Relaxed structures from a DFT study of the fcc Cu(001) / 4 atomic planes of rock-salt TiN(001) / fcc Cu(001) junction

They can include metastable forms and reference structures, such as a clean host or a free molecule. Learned potentials proposed many of the starting structures, and made any amorphous part.

The stack (Cu182N40Ti40), relaxed in r2SCAN under constraints:
262
Lattice="9.2319 0 0 0 9.2319 0 0 0 46" pbc="T T F"
Cu 7.457 0.355 6.5
Cu 3.906 1.065 6.5
Cu 0.355 1.775 6.5
Cu 6.036 2.486 6.5
Cu 2.486 3.196 6.5
Cu 8.167 3.906 6.5
Cu 4.616 4.616 6.5
Cu 1.065 5.326 6.5
Cu 6.746 6.036 6.5
Cu 3.196 6.746 6.5
Cu 8.877 7.457 6.5
Cu 5.326 8.167 6.5
Cu 1.775 8.877 6.5
Cu 0 0 8.255
Cu 5.681 0.71 8.255
Cu 2.13 1.42 8.255
Cu 7.812 2.13 8.255
Cu 4.261 2.841 8.255
Cu 0.71 3.551 8.255
Cu 6.391 4.261 8.255
Cu 2.841 4.971 8.255
Cu 8.522 5.681 8.255
Cu 4.971 6.391 8.255
Cu 1.42 7.101 8.255
Cu 7.101 7.812 8.255
Cu 3.551 8.522 8.255
Cu 7.457 0.355 10.009
Cu 3.906 1.065 10.009
Cu 0.355 1.775 10.009
Cu 6.036 2.486 10.009
Cu 2.486 3.196 10.009
Cu 8.167 3.906 10.009
Cu 4.616 4.616 10.009
Cu 1.065 5.326 10.009
Cu 6.746 6.036 10.009
Cu 3.196 6.746 10.009
Cu 8.877 7.457 10.009
Cu 5.326 8.167 10.009
Cu 1.775 8.877 10.009
Cu 7.832 2.148 11.743
Cu 6.372 4.242 11.743
Cu 1.44 7.081 11.744
Cu 3.534 8.542 11.744
Cu 0.027 0.017 11.77
Cu 5.665 0.737 11.771
Cu 2.131 1.451 11.781
Cu 4.231 2.839 11.781
Cu 0.742 3.551 11.781
Cu 2.843 4.939 11.781
Cu 8.539 5.653 11.77
Cu 4.945 6.374 11.771
Cu 7.102 7.811 11.783
Cu 7.5 0.433 13.455
Cu 6.023 2.528 13.505
Cu 8.183 3.86 13.503
Cu 6.706 5.956 13.454
Cu 3.152 6.73 13.504
Cu 8.956 7.414 13.452
Cu 5.249 8.208 13.455
Cu 1.822 8.892 13.503
Cu 3.839 1.112 13.58
Cu 0.405 1.844 13.579
Cu 4.571 4.546 13.579
Cu 1.134 5.277 13.578
Cu 2.488 3.195 13.694
Cu 7.104 7.809 14.986
Cu 5.723 0.772 15.108
Cu 8.483 5.615 15.106
Cu 4.911 6.431 15.105
Cu 0.067 9.191 15.106
Cu 7.834 2.212 15.337
Cu 6.376 4.176 15.337
Cu 1.501 7.081 15.336
Cu 3.467 8.537 15.341
Cu 2.982 4.944 15.549
Cu 1.995 1.446 15.552
Cu 4.238 2.703 15.551
Cu 0.742 3.689 15.553
Cu 7.671 0.215 16.743
Cu 6.538 6.17 16.745
Cu 8.739 7.242 16.745
Cu 5.469 8.375 16.744
Cu 5.915 1.753 17.298
Cu 2.496 3.196 17.338
Cu 8.3 4.637 17.298
Cu 3.942 6.608 17.3
Cu 1.051 8.997 17.294
Cu 3.513 0.672 17.351
Cu 9.198 2.174 17.352
Cu 5.022 4.208 17.359
Cu 1.476 5.722 17.353
Ti 8.039 0.403 19.348
Ti 8.94 6.876 19.349
Ti 5.284 8.736 19.348
N 3.439 0.428 19.39
Ti 1.6 1.347 19.414
N 6.19 1.364 19.37
Ti 4.343 2.295 19.423
N 8.964 2.25 19.39
N 2.497 3.192 19.39
Ti 7.111 3.192 19.398
Ti 0.65 4.087 19.416
N 5.26 4.132 19.404
Ti 3.395 5.036 19.424
N 8.032 5.017 19.37
N 1.556 5.953 19.391
Ti 6.183 5.976 19.35
N 4.325 6.885 19.371
Ti 2.498 7.807 19.391
N 7.111 7.806 19.434
N 0.669 8.728 19.357
Ti 3.43 0.422 21.519
N 8.038 0.419 21.478
N 1.577 1.338 21.494
Ti 6.195 1.339 21.513
N 4.35 2.271 21.515
Ti 8.96 2.258 21.519
Ti 2.497 3.19 21.535
N 7.112 3.191 21.496
N 0.644 4.111 21.5
Ti 5.265 4.124 21.533
N 3.417 5.042 21.516
Ti 8.03 5.043 21.514
Ti 1.564 5.959 21.519
N 6.187 5.962 21.501
Ti 4.348 6.889 21.514
N 8.957 6.882 21.479
N 2.497 7.807 21.474
Ti 7.112 7.807 21.523
Ti 0.645 8.725 21.497
N 5.268 8.732 21.485
N 3.424 0.417 23.677
Ti 8.041 0.425 23.665
Ti 1.579 1.337 23.659
N 6.196 1.348 23.685
Ti 4.354 2.264 23.684
N 8.961 2.269 23.677
N 2.5 3.186 23.691
Ti 7.116 3.201 23.684
Ti 0.649 4.115 23.67
N 5.267 4.116 23.703
Ti 3.418 5.03 23.684
N 8.031 5.042 23.685
N 1.569 5.959 23.677
Ti 6.18 5.967 23.692
N 4.338 6.882 23.686
Ti 8.949 6.889 23.664
Ti 2.491 7.8 23.659
N 7.11 7.81 23.688
N 0.651 8.729 23.669
Ti 5.269 8.73 23.675
Ti 3.435 0.393 25.789
N 8.052 0.434 25.759
N 1.585 1.329 25.755
Ti 6.229 1.349 25.795
N 4.364 2.254 25.849
Ti 8.987 2.283 25.789
Ti 2.5 3.15 25.796
N 7.127 3.213 25.846
N 0.649 4.113 25.78
Ti 5.267 4.115 25.807
N 3.404 5.018 25.848
Ti 8.033 5.077 25.794
Ti 1.545 5.945 25.791
Ti 4.302 6.882 25.795
N 8.948 6.898 25.759
N 2.481 7.796 25.753
Ti 7.098 7.836 25.792
Ti 0.651 8.731 25.807
N 5.266 8.732 25.783
N 6.168 5.976 25.852
Cu 3.428 4.687 27.95
Cu 4.697 2.289 27.951
Cu 7.093 3.559 27.953
Cu 5.826 5.953 27.952
Cu 6.335 0.177 28.273
Cu 2.645 0.893 28.313
Cu 8.492 1.515 28.319
Cu 1.309 3.052 28.269
Cu 9.203 5.201 28.274
Cu 2.024 6.734 28.318
Cu 7.868 7.357 28.324
Cu 4.182 8.072 28.268
Cu 0.641 8.74 28.479
Cu 5.257 4.124 29.69
Cu 4.529 0.625 29.932
Cu 6.604 2.019 29.875
Cu 3.151 2.777 29.871
Cu 8.757 3.398 29.934
Cu 1.758 4.852 29.933
Cu 7.363 5.473 29.877
Cu 3.911 6.231 29.872
Cu 5.983 7.626 29.934
Cu 0.989 1.325 30.077
Cu 0.296 6.927 30.08
Cu 2.457 8.395 30.076
Cu 8.058 9.089 30.079
Cu 6.28 0.236 31.71
Cu 2.8 0.978 31.727
Cu 8.406 1.67 31.728
Cu 4.898 2.393 31.675
Cu 1.368 3.102 31.709
Cu 6.989 3.767 31.676
Cu 3.524 4.484 31.674
Cu 9.146 5.149 31.71
Cu 5.614 5.859 31.676
Cu 2.108 6.583 31.727
Cu 7.713 7.275 31.728
Cu 4.232 8.017 31.71
Cu 0.642 8.743 31.757
Cu 4.546 0.585 33.467
Cu 0.994 1.302 33.458
Cu 6.66 2.005 33.467
Cu 3.134 2.724 33.467
Cu 8.798 3.417 33.467
Cu 5.256 4.127 33.469
Cu 1.713 4.837 33.467
Cu 7.377 5.53 33.467
Cu 3.851 6.249 33.467
Cu 0.286 6.953 33.458
Cu 5.966 7.669 33.467
Cu 2.43 8.39 33.458
Cu 8.082 9.096 33.458
Cu 6.32 0.222 35.222
Cu 2.769 0.932 35.222
Cu 8.451 1.643 35.222
Cu 4.9 2.353 35.222
Cu 1.349 3.063 35.222
Cu 7.03 3.773 35.222
Cu 3.48 4.483 35.222
Cu 9.161 5.193 35.222
Cu 5.61 5.903 35.222
Cu 2.059 6.614 35.222
Cu 7.74 7.324 35.222
Cu 4.19 8.034 35.222
Cu 0.639 8.744 35.222
Cu 4.545 0.577 36.976
Cu 0.994 1.287 36.976
Cu 6.675 1.998 36.976
Cu 3.124 2.708 36.976
Cu 8.806 3.418 36.976
Cu 5.255 4.128 36.976
Cu 1.704 4.838 36.976
Cu 7.385 5.548 36.976
Cu 3.835 6.258 36.976
Cu 0.284 6.969 36.976
Cu 5.965 7.679 36.976
Cu 2.414 8.389 36.976
Cu 8.095 9.099 36.976
Cu 6.32 0.222 38.731
Cu 2.769 0.932 38.731
Cu 8.451 1.643 38.731
Cu 4.9 2.353 38.731
Cu 1.349 3.063 38.731
Cu 7.03 3.773 38.731
Cu 3.48 4.483 38.731
Cu 9.161 5.193 38.731
Cu 5.61 5.903 38.731
Cu 2.059 6.614 38.731
Cu 7.74 7.324 38.731
Cu 4.19 8.034 38.731
Cu 0.639 8.744 38.731

The stack (Cu182N40Ti40), relaxed in r2SCAN under constraints:
262
Lattice="9.2319 0 0 0 9.2319 0 0 0 46" pbc="T T F"
Cu 3.18 0.073 6.5
Cu 8.861 0.784 6.5
Cu 5.311 1.494 6.5
Cu 1.76 2.204 6.5
Cu 7.441 2.914 6.5
Cu 3.89 3.624 6.5
Cu 0.339 4.334 6.5
Cu 6.021 5.044 6.5
Cu 2.47 5.755 6.5
Cu 8.151 6.465 6.5
Cu 4.6 7.175 6.5
Cu 1.05 7.885 6.5
Cu 6.731 8.595 6.5
Cu 1.405 0.429 8.255
Cu 7.086 1.139 8.255
Cu 3.535 1.849 8.255
Cu 9.216 2.559 8.255
Cu 5.666 3.269 8.255
Cu 2.115 3.979 8.255
Cu 7.796 4.689 8.255
Cu 4.245 5.4 8.255
Cu 0.695 6.11 8.255
Cu 6.376 6.82 8.255
Cu 2.825 7.53 8.255
Cu 8.506 8.24 8.255
Cu 4.955 8.95 8.255
Cu 3.18 0.073 10.009
Cu 8.861 0.784 10.009
Cu 5.311 1.494 10.009
Cu 1.76 2.204 10.009
Cu 7.441 2.914 10.009
Cu 3.89 3.624 10.009
Cu 0.339 4.334 10.009
Cu 6.021 5.044 10.009
Cu 2.47 5.755 10.009
Cu 8.151 6.465 10.009
Cu 4.6 7.175 10.009
Cu 1.05 7.885 10.009
Cu 6.731 8.595 10.009
Cu 1.391 0.427 11.772
Cu 7.087 1.148 11.764
Cu 3.534 1.864 11.773
Cu 9.201 2.568 11.764
Cu 5.675 3.287 11.764
Cu 2.107 3.98 11.764
Cu 7.797 4.69 11.761
Cu 4.254 5.4 11.763
Cu 0.686 6.093 11.764
Cu 6.393 6.813 11.764
Cu 2.826 7.515 11.772
Cu 8.507 8.232 11.764
Cu 4.97 8.953 11.773
Cu 3.179 0.074 13.473
Cu 8.824 0.8 13.521
Cu 5.341 1.543 13.502
Cu 1.712 2.233 13.504
Cu 3.906 3.667 13.52
Cu 2.453 5.714 13.522
Cu 4.646 7.147 13.502
Cu 1.022 7.839 13.504
Cu 6.775 8.581 13.52
Cu 7.441 2.959 13.554
Cu 0.298 4.333 13.557
Cu 6.065 5.051 13.553
Cu 8.157 6.424 13.556
Cu 3.526 1.888 15.149
Cu 4.996 8.96 15.147
Cu 1.367 0.422 15.157
Cu 2.833 7.492 15.154
Cu 7.074 1.192 15.294
Cu 5.692 3.344 15.349
Cu 2.064 3.962 15.3
Cu 4.297 5.417 15.294
Cu 8.528 8.191 15.3
Cu 9.144 2.587 15.36
Cu 0.673 6.039 15.363
Cu 6.45 6.799 15.354
Cu 7.797 4.695 15.542
Cu 3.186 0.079 16.755
Cu 5.191 1.457 16.903
Cu 1.8 2.081 16.919
Cu 4.563 7.304 16.906
Cu 1.185 7.923 16.921
Cu 8.872 0.745 16.961
Cu 3.857 3.608 16.955
Cu 2.52 5.759 16.962
Cu 6.718 8.642 16.954
Cu 7.221 2.869 17.278
Cu 0.394 4.127 17.283
Cu 5.957 5.262 17.277
Cu 8.36 6.534 17.281
Ti 3.167 0.102 19.421
N 7.782 0.099 19.448
Ti 5.949 0.993 19.435
Ti 8.746 1.946 19.429
Ti 2.275 2.884 19.436
N 6.879 2.851 19.384
Ti 5.016 3.75 19.435
N 0.414 3.811 19.38
Ti 7.783 4.71 19.411
N 5.92 5.615 19.38
Ti 1.32 5.678 19.427
Ti 4.061 6.548 19.432
N 8.685 6.575 19.373
Ti 6.817 7.48 19.428
Ti 0.383 8.439 19.432
N 1.338 1.035 19.478
N 4.101 1.93 19.49
N 3.168 4.715 19.453
N 2.233 7.502 19.471
N 4.996 8.398 19.479
N 8.711 1.949 21.535
Ti 6.869 2.866 21.549
Ti 0.401 3.801 21.543
N 7.783 4.714 21.512
N 1.317 5.643 21.528
Ti 5.934 5.628 21.543
N 4.087 6.558 21.544
Ti 8.697 6.563 21.533
N 6.855 7.481 21.529
N 0.394 8.41 21.538
N 3.168 0.1 21.569
Ti 7.783 0.099 21.559
Ti 1.327 1.028 21.575
N 5.939 1.02 21.561
Ti 4.097 1.94 21.583
N 2.248 2.871 21.561
N 5.016 3.786 21.552
Ti 3.166 4.715 21.563
Ti 2.238 7.49 21.57
Ti 5.009 8.402 21.575
Ti 3.177 0.096 23.747
N 7.786 0.102 23.735
Ti 5.941 1.032 23.737
Ti 8.707 1.945 23.716
Ti 2.242 2.859 23.736
N 6.857 2.874 23.728
N 0.394 3.79 23.718
Ti 5.004 3.794 23.73
N 3.162 4.711 23.744
Ti 7.776 4.72 23.696
Ti 1.315 5.632 23.704
N 5.934 5.64 23.719
Ti 4.09 6.56 23.72
N 8.705 6.561 23.71
N 2.247 7.482 23.741
Ti 6.865 7.491 23.704
Ti 0.403 8.402 23.709
N 1.325 1.017 23.75
N 4.091 1.945 23.768
N 5.018 8.411 23.751
Ti 7.813 0.113 25.849
N 8.706 1.946 25.826
Ti 6.858 2.911 25.847
Ti 0.367 3.778 25.843
N 7.772 4.731 25.791
N 1.303 5.625 25.801
Ti 5.923 5.667 25.845
N 4.091 6.56 25.832
Ti 2.257 7.453 25.848
N 6.877 7.494 25.801
N 0.408 8.391 25.807
N 3.189 0.084 25.907
Ti 1.322 0.982 25.852
N 5.954 1.044 25.9
Ti 4.092 1.947 25.869
N 2.228 2.848 25.9
N 4.994 3.808 25.895
Ti 3.127 4.712 25.852
Ti 8.705 6.559 25.858
Ti 5.056 8.41 25.851
Cu 3.527 0.118 28.002
Cu 5.929 1.384 28
Cu 2.26 2.519 27.999
Cu 4.666 3.783 27.999
Cu 0.149 0.877 28.325
Cu 8.044 3.029 28.319
Cu 3.026 5.903 28.319
Cu 5.179 7.238 28.325
Cu 0.863 4.568 28.361
Cu 6.709 5.186 28.365
Cu 1.484 7.951 28.37
Cu 7.332 8.577 28.374
Cu 8.711 6.571 28.525
Cu 4.096 1.953 29.737
Cu 1.991 0.605 29.925
Cu 6.204 3.3 29.923
Cu 2.751 4.06 29.92
Cu 5.444 9.08 29.926
Cu 7.598 1.228 29.985
Cu 0.599 2.683 29.981
Cu 4.826 5.452 29.983
Cu 3.372 7.685 29.984
Cu 8.368 4.755 30.126
Cu 1.298 6.221 30.126
Cu 6.901 6.915 30.13
Cu 9.061 8.383 30.131
Cu 3.74 0.221 31.726
Cu 5.831 1.595 31.725
Cu 2.366 2.313 31.724
Cu 4.456 3.686 31.724
Cu 0.21 0.931 31.759
Cu 7.989 2.978 31.758
Cu 0.95 4.41 31.777
Cu 6.556 5.101 31.776
Cu 3.075 5.843 31.759
Cu 8.716 6.568 31.807
Cu 5.123 7.294 31.76
Cu 1.643 8.036 31.778
Cu 7.248 8.729 31.778
Cu 1.978 0.55 33.516
Cu 7.642 1.244 33.516
Cu 4.1 1.954 33.519
Cu 0.557 2.664 33.516
Cu 6.221 3.357 33.516
Cu 2.696 4.075 33.516
Cu 8.362 4.779 33.508
Cu 4.81 5.495 33.516
Cu 1.274 6.216 33.508
Cu 6.926 6.922 33.507
Cu 3.39 7.643 33.516
Cu 9.069 8.36 33.507
Cu 5.504 9.063 33.516
Cu 3.745 0.178 35.271
Cu 0.195 0.888 35.271
Cu 5.876 1.598 35.271
Cu 2.325 2.308 35.271
Cu 8.006 3.019 35.271
Cu 4.456 3.729 35.271
Cu 0.905 4.439 35.271
Cu 6.586 5.149 35.271
Cu 3.035 5.859 35.271
Cu 8.716 6.569 35.271
Cu 5.166 7.279 35.271
Cu 1.615 7.99 35.271
Cu 7.296 8.7 35.271
Cu 1.97 0.533 37.025
Cu 7.651 1.243 37.025
Cu 4.1 1.953 37.025
Cu 0.55 2.663 37.025
Cu 6.231 3.374 37.025
Cu 2.68 4.084 37.025
Cu 8.361 4.794 37.025
Cu 4.811 5.504 37.025
Cu 1.26 6.214 37.025
Cu 6.941 6.924 37.025
Cu 3.39 7.634 37.025
Cu 9.072 8.345 37.025
Cu 5.521 9.055 37.025
Cu 3.745 0.178 38.78
Cu 0.195 0.888 38.78
Cu 5.876 1.598 38.78
Cu 2.325 2.308 38.78
Cu 8.006 3.019 38.78
Cu 4.456 3.729 38.78
Cu 0.905 4.439 38.78
Cu 6.586 5.149 38.78
Cu 3.035 5.859 38.78
Cu 8.716 6.569 38.78
Cu 5.166 7.279 38.78
Cu 1.615 7.99 38.78
Cu 7.296 8.7 38.78

The stack (Cu182N40Ti40), relaxed in r2SCAN under constraints:
262
Lattice="9.2319 0 0 0 9.2319 0 0 0 46" pbc="T T F"
Cu 7.457 0.355 6.5
Cu 3.906 1.065 6.5
Cu 0.355 1.775 6.5
Cu 6.036 2.486 6.5
Cu 2.486 3.196 6.5
Cu 8.167 3.906 6.5
Cu 4.616 4.616 6.5
Cu 1.065 5.326 6.5
Cu 6.746 6.036 6.5
Cu 3.196 6.746 6.5
Cu 8.877 7.457 6.5
Cu 5.326 8.167 6.5
Cu 1.775 8.877 6.5
Cu 0 0 8.255
Cu 5.681 0.71 8.255
Cu 2.13 1.42 8.255
Cu 7.812 2.13 8.255
Cu 4.261 2.841 8.255
Cu 0.71 3.551 8.255
Cu 6.391 4.261 8.255
Cu 2.841 4.971 8.255
Cu 8.522 5.681 8.255
Cu 4.971 6.391 8.255
Cu 1.42 7.101 8.255
Cu 7.101 7.812 8.255
Cu 3.551 8.522 8.255
Cu 7.457 0.355 10.009
Cu 3.906 1.065 10.009
Cu 0.355 1.775 10.009
Cu 6.036 2.486 10.009
Cu 2.486 3.196 10.009
Cu 8.167 3.906 10.009
Cu 4.616 4.616 10.009
Cu 1.065 5.326 10.009
Cu 6.746 6.036 10.009
Cu 3.196 6.746 10.009
Cu 8.877 7.457 10.009
Cu 5.326 8.167 10.009
Cu 1.775 8.877 10.009
Cu 2.114 1.44 11.744
Cu 6.413 4.278 11.744
Cu 4.952 6.372 11.743
Cu 0.019 9.211 11.744
Cu 5.683 0.71 11.784
Cu 7.839 2.147 11.771
Cu 4.246 2.866 11.771
Cu 0.71 3.581 11.781
Cu 2.811 4.968 11.78
Cu 8.553 5.681 11.781
Cu 1.423 7.069 11.78
Cu 7.12 7.784 11.771
Cu 3.526 8.504 11.77
Cu 7.538 0.312 13.454
Cu 3.829 1.105 13.454
Cu 0.402 1.789 13.504
Cu 6.082 2.564 13.457
Cu 4.603 4.658 13.504
Cu 6.763 5.989 13.504
Cu 5.288 8.087 13.453
Cu 1.732 8.859 13.504
Cu 2.419 3.24 13.579
Cu 8.217 3.974 13.582
Cu 3.15 6.676 13.576
Cu 8.947 7.406 13.578
Cu 1.069 5.324 13.693
Cu 5.686 0.707 14.986
Cu 7.88 2.089 15.109
Cu 4.303 2.9 15.107
Cu 7.065 7.744 15.108
Cu 3.491 8.56 15.103
Cu 2.048 1.431 15.341
Cu 6.413 4.344 15.343
Cu 4.955 6.307 15.332
Cu 0.082 9.207 15.338
Cu 2.82 4.832 15.548
Cu 1.565 7.071 15.549
Cu 0.58 3.574 15.551
Cu 8.557 5.817 15.553
Cu 7.32 0.139 16.748
Cu 4.049 1.268 16.741
Cu 6.251 2.343 16.743
Cu 5.121 8.296 16.741
Cu 8.87 1.888 17.295
Cu 4.492 3.874 17.297
Cu 1.079 5.32 17.339
Cu 6.886 6.763 17.3
Cu 2.528 8.73 17.302
Cu 2.094 2.796 17.353
Cu 7.79 4.295 17.351
Cu 3.606 6.329 17.358
Cu 0.06 7.846 17.355
Ti 3.87 1.623 19.346
Ti 6.628 2.524 19.347
Ti 4.771 8.096 19.347
Ti 1.084 0.696 19.392
N 5.699 0.694 19.426
N 8.489 1.616 19.362
N 2.024 2.548 19.394
Ti 0.186 3.467 19.421
N 4.777 3.484 19.364
Ti 2.927 4.415 19.425
N 7.552 4.37 19.393
N 1.083 5.311 19.396
Ti 5.699 5.31 19.393
Ti 8.47 6.207 19.421
N 3.847 6.251 19.398
N 6.621 7.137 19.365
Ti 1.979 7.155 19.424
N 0.143 8.074 19.394
N 2.91 9.005 19.367
Ti 7.529 8.997 19.351
N 1.083 0.695 21.479
Ti 5.698 0.695 21.516
N 3.854 1.62 21.48
Ti 8.463 1.613 21.505
Ti 2.016 2.542 21.525
N 6.624 2.539 21.477
N 0.164 3.459 21.512
Ti 4.782 3.46 21.508
N 2.935 4.391 21.517
Ti 7.547 4.377 21.527
Ti 1.082 5.31 21.543
N 5.699 5.311 21.484
Ti 3.852 6.246 21.526
N 8.463 6.23 21.513
N 2.002 7.162 21.517
Ti 6.616 7.162 21.512
Ti 0.149 8.079 21.523
N 4.774 8.082 21.485
Ti 2.935 9.009 21.511
N 7.543 9.002 21.479
Ti 1.08 0.689 23.665
N 5.698 0.696 23.682
Ti 3.861 1.626 23.666
N 8.471 1.614 23.676
N 2.012 2.541 23.684
Ti 6.628 2.536 23.663
Ti 0.168 3.455 23.68
N 4.781 3.469 23.679
Ti 2.937 4.395 23.684
N 7.548 4.383 23.683
N 1.084 5.307 23.705
Ti 5.698 5.315 23.672
N 3.851 6.241 23.692
Ti 8.466 6.227 23.682
Ti 1.998 7.157 23.684
N 6.617 7.157 23.679
N 0.153 8.076 23.684
Ti 4.768 8.091 23.672
N 2.926 9.007 23.678
Ti 7.537 9 23.663
N 1.077 0.689 25.772
Ti 5.694 0.709 25.801
N 3.866 1.631 25.767
Ti 8.479 1.59 25.8
Ti 2.045 2.529 25.785
N 6.634 2.537 25.754
N 0.182 3.441 25.843
Ti 4.809 3.488 25.798
N 2.949 4.4 25.844
Ti 7.551 4.359 25.784
Ti 1.087 5.292 25.807
N 5.7 5.325 25.798
N 8.458 6.21 25.846
Ti 3.85 6.274 25.801
N 1.985 7.162 25.843
Ti 6.6 7.16 25.791
Ti 0.12 8.066 25.796
N 4.758 8.103 25.792
Ti 2.904 9.026 25.785
N 7.531 8.996 25.756
Cu 3.018 4.615 27.925
Cu 1.755 7.05 27.93
Cu 0.623 3.39 27.967
Cu 8.605 5.728 27.987
Cu 2.329 1.214 28.25
Cu 5.27 6.128 28.169
Cu 3.943 8.345 28.176
Cu 4.484 2.557 28.293
Cu 6.598 3.999 28.306
Cu 7.257 7.77 28.329
Cu 0.177 9.112 28.288
Cu 7.926 1.896 28.397
Cu 5.904 0.56 28.465
Cu 1.249 5.181 29.692
Cu 3.387 6.495 29.788
Cu 2.602 3.06 29.851
Cu 8.394 3.796 29.933
Cu 4.758 4.415 29.902
Cu 6.977 5.861 29.939
Cu 9.138 7.272 29.886
Cu 2.025 8.641 29.891
Cu 4.063 0.858 30.022
Cu 0.564 1.646 29.955
Cu 5.511 7.925 30.025
Cu 7.687 0.17 30.107
Cu 6.211 2.329 30.099
Cu 3.002 4.8 31.649
Cu 5.858 0.507 31.744
Cu 2.309 1.248 31.695
Cu 8.041 1.991 31.731
Cu 4.397 2.682 31.708
Cu 0.92 3.417 31.682
Cu 6.592 4.118 31.711
Cu 8.763 5.517 31.68
Cu 5.14 6.169 31.69
Cu 1.638 6.883 31.651
Cu 7.326 7.593 31.723
Cu 3.724 8.289 31.705
Cu 0.258 9.032 31.701
Cu 7.669 0.171 33.443
Cu 6.227 2.311 33.443
Cu 4.09 0.879 33.451
Cu 0.562 1.598 33.456
Cu 2.671 3.024 33.457
Cu 8.375 3.741 33.458
Cu 4.801 4.432 33.454
Cu 1.271 5.149 33.458
Cu 6.949 5.852 33.46
Cu 3.386 6.548 33.456
Cu 9.094 7.269 33.455
Cu 5.52 7.964 33.452
Cu 1.981 8.682 33.456
Cu 5.881 0.526 35.211
Cu 2.33 1.236 35.211
Cu 8.011 1.946 35.211
Cu 4.461 2.656 35.211
Cu 0.91 3.366 35.211
Cu 6.591 4.076 35.211
Cu 3.04 4.787 35.211
Cu 8.722 5.497 35.211
Cu 5.171 6.207 35.211
Cu 1.62 6.917 35.211
Cu 7.301 7.627 35.211
Cu 3.751 8.337 35.211
Cu 0.2 9.047 35.211
Cu 7.656 0.171 36.966
Cu 4.106 0.881 36.966
Cu 0.555 1.591 36.966
Cu 6.236 2.301 36.966
Cu 2.685 3.011 36.966
Cu 8.367 3.721 36.966
Cu 4.816 4.431 36.966
Cu 1.265 5.142 36.966
Cu 6.946 5.852 36.966
Cu 3.395 6.562 36.966
Cu 9.077 7.272 36.966
Cu 5.526 7.982 36.966
Cu 1.975 8.692 36.966
Cu 5.881 0.526 38.72
Cu 2.33 1.236 38.72
Cu 8.011 1.946 38.72
Cu 4.461 2.656 38.72
Cu 0.91 3.366 38.72
Cu 6.591 4.076 38.72
Cu 3.04 4.787 38.72
Cu 8.722 5.497 38.72
Cu 5.171 6.207 38.72
Cu 1.62 6.917 38.72
Cu 7.301 7.627 38.72
Cu 3.751 8.337 38.72
Cu 0.2 9.047 38.72
